Orthorhombic CsAu2P from first principles

The starting structure is a guess, made by putting other elements into another crystal's structure, and relaxing or resizing it with learned potentials.

How was it computed?
We optimised the atoms and lattice with plane-wave HSE06 in VASP, keeping the symmetry. For comparison we relaxed it with r2SCAN (VASP) and the machine-learned potential MACE-MPA-0+D3(BJ).

Computing times, on virtual CPUs of a shared AMD EPYC server
Method | k-points | One run
HSE06 (VASP) | 4×4×2 | 7.1 min on 16 CPUs
r2SCAN (VASP) | 6×6×4 | 3.2 min on 2 CPUs
TPSS (VASP) | 6×6×4 | 2.8 min on 4 CPUs
PBEsol0 (VASP) | 4×4×2 | 3.9 min on 16 CPUs
MACE-MPA-0+D3(BJ) | n/a | under 1 s on 1 CPU
One run is the wall time to compute the 8-atom cell from scratch, at fixed geometry with those k-points, plus any analysis of its bands, orbitals and charges, which differs between methods. Semilocal runs correct the energies, forces and stresses of HSE06 (VASP) for a coarse k-mesh, and a single run's time leaves them out.

The formation energy's elemental references include orthorhombic P. The HSE06 k-mesh is coarse, which can put its gap about 0.05 eV off.

Where are the atoms?
The crystal is orthorhombic (Cmcm). Its primitive cell in JSON:
{"lattice_angstrom": [[2.2923, -7.392, 0.0], [2.2923, 7.392, 0.0], [0.0, 0.0, 7.648]], "species": ["P", "P", "Cs", "Cs", "Au", "Au", "Au", "Au"], "fractional": [[0.9059, 0.0941, 0.75], [0.0941, 0.9059, 0.25], [0.6502, 0.3498, 0.75], [0.3498, 0.6502, 0.25], [0.0, 0.0, 0.5], [0.0, 0.0, 0.0], [0.3688, 0.6312, 0.75], [0.6312, 0.3688, 0.25]]}

What is known of its stability?
At 0 K, PBEsol in the program VASP finds a vibration that is very soft or unstable.

What does the calculation predict?
Property | HSE06 | r2SCAN | MACE-MPA-0+D3(BJ)
Band gap (eV) | 1.67 | 1.23 | n/a
Formation energy (eV/atom) | −0.478 | −0.518 | −0.325
Volume per atom (Å³) | 32.40 | 31.59 | 31.49
Bulk modulus (GPa) | n/a | n/a | 28
Harmonic-mean hole mass (m_e) | n/a | 0.59 | n/a

In HSE06 the gap is nearly direct. The hybrid PBEsol0 in the program VASP disagrees on the band gap, giving 2.26 eV.